Relaxed structures: Pm-3m Na3OCl(110) on P3121 BiPO4(10-10)

3 cells of Na3OCl(110) on 2 of BiPO4(10-10), with [1-10] along [0001]; the film is strained by +4.6% and +2.8% in the plane and −2.1% along its normal. The learned potential PET-MAD placed the film on the substrate, for up to three pairs of terminations. DFT then relaxed up to 6 Å on each side of the interface, with the rest of the substrate held and the rest of the film rigid, and the same atoms of each slab alone.

The interface (18 Bi, 18 Cl, 54 Na, 90 O and 18 P atoms), relaxed in r2SCAN+rVV10:
198
Lattice="6.4439 0 0 0 13.9054 0 0 0 50.4" pbc="T T F"
O 3.153 1.684 6.884
O 3.153 8.637 6.884
O 5.156 0.03 7.175
O 5.156 6.982 7.175
P 4.288 1.018 7.866
P 4.288 7.97 7.866
Bi 1.471 1.079 8.06
Bi 1.471 8.032 8.06
O 5.227 2.149 8.424
O 5.227 9.102 8.424
O 3.207 4.657 8.92
O 3.207 11.609 8.92
O 3.348 0.53 9.047
O 3.348 7.483 9.047
O 1.252 2.926 9.151
O 1.252 9.879 9.151
Bi 5.245 3.725 9.89
P 2.279 3.914 9.892
Bi 5.245 10.678 9.89
P 2.279 10.866 9.892
O 3.275 3.067 10.768
O 1.354 4.789 10.758
O 3.275 10.02 10.768
O 1.354 11.741 10.758
O 5.623 1.936 11.253
O 5.623 8.889 11.253
O 5.333 4.829 12.108
O 5.333 11.781 12.108
O 0.816 0.257 12.187
O 0.816 7.209 12.187
P 0 1.528 12.495
P 0 8.48 12.495
Bi 3.222 1.666 12.735
Bi 3.222 8.619 12.735
O 1.028 2.611 12.87
O 3.268 6.088 12.851
O 1.028 9.564 12.87
O 3.268 13.04 12.851
Bi 1.074 5.143 12.985
Bi 1.074 12.095 12.985
P 4.296 5.004 13.225
P 4.296 11.957 13.225
O 3.454 3.75 13.503
O 3.454 10.703 13.503
O 5.416 1.31 13.621
O 5.416 8.263 13.621
O 5.138 5.39 14.45
O 5.138 12.343 14.45
O 2.99 1.289 14.924
O 2.99 8.242 14.924
O 1.12 6.508 15.12
O 1.12 13.46 15.12
Bi 5.37 0.144 15.871
P 2.148 0.421 15.871
Bi 5.37 7.097 15.871
P 2.148 7.374 15.871
O 3.176 6.508 16.622
O 3.176 13.46 16.622
O 1.306 1.289 16.818
O 1.306 8.242 16.818
O 5.602 5.39 17.292
O 5.602 12.343 17.292
O 5.323 1.31 18.12
O 5.323 8.263 18.12
O 0.842 3.75 18.239
O 0.842 10.703 18.239
P 0 5.004 18.517
P 0 11.957 18.517
Bi 3.222 5.143 18.757
Bi 3.222 12.095 18.757
O 3.268 2.611 18.872
O 1.028 6.088 18.891
O 3.268 9.564 18.872
O 1.028 13.04 18.891
Bi 1.074 1.666 19.006
Bi 1.074 8.619 19.006
P 4.302 8.486 19.235
P 4.301 1.532 19.259
O 3.471 0.262 19.537
O 5.415 4.783 19.643
O 3.476 7.24 19.563
O 5.408 11.717 19.641
O 5.23 8.932 20.381
O 5.146 1.914 20.492
O 2.882 4.824 20.899
O 2.944 11.657 20.94
O 1.117 3.002 21.153
O 1.083 10.02 21.479
Bi 5.361 10.588 21.784
Bi 5.471 3.637 21.892
P 2.097 3.969 21.93
P 1.826 11.334 21.951
O 0.724 12.36 22.108
O 3.166 3.207 22.727
O 1.143 4.791 22.804
O 4.897 8.624 22.913
O 2.588 11.1 23.299
O 5.806 2.294 23.586
O 1.367 0.766 24.123
O 6.282 10.289 24.154
P 5.464 8.922 24.293
Na 0.151 12.762 24.256
Bi 2.168 9.34 24.608
P 0.246 1.696 24.692
O 6.429 7.914 24.899
Na 0.995 5.223 25.091
Bi 3.129 1.675 25.231
O 4.304 9.261 25.265
O 1.056 2.81 25.434
O 5.77 0.862 25.59
O 1.787 10.12 26.484
Na 5.958 10.206 26.465
O 2.506 0.684 26.868
Na 2.374 12.364 26.963
Na 1.207 7.688 27.073
O 1.571 5.597 27.262
Cl 4.541 3.351 27.489
Na 1.663 3.456 27.529
Cl 5.04 12.234 27.579
Cl 5.154 8.037 27.909
Na 5.882 0.883 28.014
Na 3.376 5.777 28.549
Na 6.273 5.584 28.604
Na 3.509 10.02 28.716
Na 3.12 0.961 28.956
Na 0.219 10.175 29.101
Cl 1.859 12.275 29.934
O 4.907 0.895 30.262
Cl 1.653 3.008 30.345
Na 4.926 3.235 30.279
Cl 1.806 8.179 30.289
Na 4.897 12.514 30.319
O 4.89 5.562 30.361
O 4.939 10.223 30.43
Na 4.893 7.876 30.524
Na 0.083 0.928 31.872
Na 3.305 0.928 31.871
Na 0.083 5.563 31.872
Na 3.305 5.563 31.871
Na 0.083 10.198 31.872
Na 3.305 10.198 31.871
O 1.694 0.928 33.407
Na 1.697 3.247 33.407
Cl 4.917 3.247 33.407
O 1.694 5.564 33.407
Na 1.697 7.882 33.407
Cl 4.917 7.882 33.407
O 1.694 10.199 33.407
Na 1.697 12.517 33.407
Cl 4.917 12.517 33.407
Na 0.083 0.928 34.941
Na 3.305 0.928 34.941
Na 0.083 5.563 34.941
Na 3.305 5.563 34.941
Na 0.083 10.198 34.941
Na 3.305 10.198 34.941
O 4.916 0.928 36.476
Cl 1.695 3.247 36.476
Na 4.918 3.247 36.476
O 4.916 5.564 36.476
Cl 1.695 7.882 36.476
Na 4.918 7.882 36.476
O 4.916 10.199 36.476
Cl 1.695 12.517 36.476
Na 4.918 12.517 36.476
Na 0.083 0.928 38.011
Na 3.305 0.928 38.01
Na 0.083 5.563 38.011
Na 3.305 5.563 38.01
Na 0.083 10.198 38.011
Na 3.305 10.198 38.01
Cl 4.912 3.254 39.48
Cl 4.912 7.889 39.48
Cl 4.912 12.524 39.48
O 1.721 0.933 39.584
Na 1.688 3.251 39.568
O 1.721 5.568 39.584
Na 1.688 7.886 39.568
O 1.721 10.203 39.584
Na 1.688 12.522 39.568
Na 3.641 0.928 40.76
Na 3.641 5.564 40.76
Na 3.641 10.199 40.76
Na 0.346 0.938 41.374
Na 0.346 5.574 41.374
Na 0.346 10.209 41.374
O 4.878 0.94 42.573
Cl 1.736 3.262 42.632
Na 5.161 3.26 42.641
O 4.878 5.575 42.573
Cl 1.736 7.897 42.632
Na 5.161 7.895 42.641
O 4.878 10.21 42.573
Cl 1.736 12.532 42.632
Na 5.161 12.53 42.641
Na 2.985 0.945 43.59
Na 2.985 5.58 43.59
Na 2.985 10.216 43.59

The strained slab of Pm-3m Na3OCl(110) alone (18 Cl, 54 Na and 18 O atoms), relaxed in r2SCAN+rVV10:
90
Lattice="6.4439 0 0 0 13.9054 0 0 0 30.72" pbc="T T F"
Na 6.262 0.96 6.724
Na 6.261 5.599 6.713
Na 6.258 10.232 6.726
Na 2.004 3.274 7.632
Na 2.006 7.904 7.641
Na 2.007 12.54 7.639
O 1.725 0.952 7.719
Cl 5.01 3.277 7.669
O 1.719 5.587 7.723
Cl 5.003 7.906 7.672
O 1.722 10.22 7.723
Cl 5.004 12.547 7.664
Na 3.626 0.954 8.928
Na 3.622 5.581 8.927
Na 3.628 10.217 8.926
Na 0.487 0.951 9.538
Na 0.481 5.568 9.536
Na 0.496 10.208 9.544
O 5.012 0.949 10.712
Na 4.957 3.265 10.718
O 5.009 5.58 10.713
Na 4.964 7.899 10.714
O 5.013 10.217 10.711
Na 4.967 12.535 10.711
Cl 1.768 3.27 10.814
Cl 1.761 7.904 10.821
Cl 1.766 12.544 10.815
Na 0.152 0.943 12.288
Na 3.373 0.943 12.288
Na 0.152 5.578 12.288
Na 3.373 5.578 12.288
Na 0.152 10.213 12.288
Na 3.373 10.213 12.288
O 1.763 0.943 13.823
Na 1.765 3.262 13.823
Cl 4.986 3.261 13.823
O 1.763 5.578 13.823
Na 1.765 7.897 13.823
Cl 4.986 7.897 13.823
O 1.763 10.213 13.823
Na 1.765 12.532 13.823
Cl 4.986 12.532 13.823
Na 0.151 0.943 15.357
Na 3.374 0.943 15.358
Na 0.151 5.578 15.357
Na 3.374 5.578 15.358
Na 0.151 10.213 15.357
Na 3.374 10.213 15.358
O 4.985 0.943 16.892
Cl 1.764 3.261 16.893
Na 4.987 3.262 16.892
O 4.985 5.578 16.892
Cl 1.764 7.897 16.893
Na 4.987 7.897 16.892
O 4.985 10.213 16.892
Cl 1.764 12.532 16.893
Na 4.987 12.532 16.892
Na 0.152 0.943 18.427
Na 3.373 0.943 18.426
Na 0.152 5.578 18.427
Na 3.373 5.578 18.426
Na 0.152 10.213 18.427
Na 3.373 10.213 18.426
Cl 4.981 3.269 19.896
Cl 4.981 7.904 19.896
Cl 4.981 12.539 19.896
O 1.79 0.948 20
Na 1.757 3.266 19.985
O 1.79 5.583 20
Na 1.757 7.901 19.985
O 1.79 10.218 20
Na 1.757 12.536 19.985
Na 3.71 0.943 21.177
Na 3.71 5.578 21.177
Na 3.71 10.213 21.177
Na 0.414 0.953 21.791
Na 0.414 5.588 21.791
Na 0.414 10.223 21.791
O 4.947 0.954 22.989
Cl 1.804 3.277 23.048
O 4.947 5.59 22.989
Cl 1.804 7.912 23.048
O 4.947 10.225 22.989
Cl 1.804 12.547 23.048
Na 5.23 3.274 23.057
Na 5.23 7.91 23.057
Na 5.23 12.545 23.057
Na 3.054 0.96 24.007
Na 3.054 5.595 24.007
Na 3.054 10.23 24.007
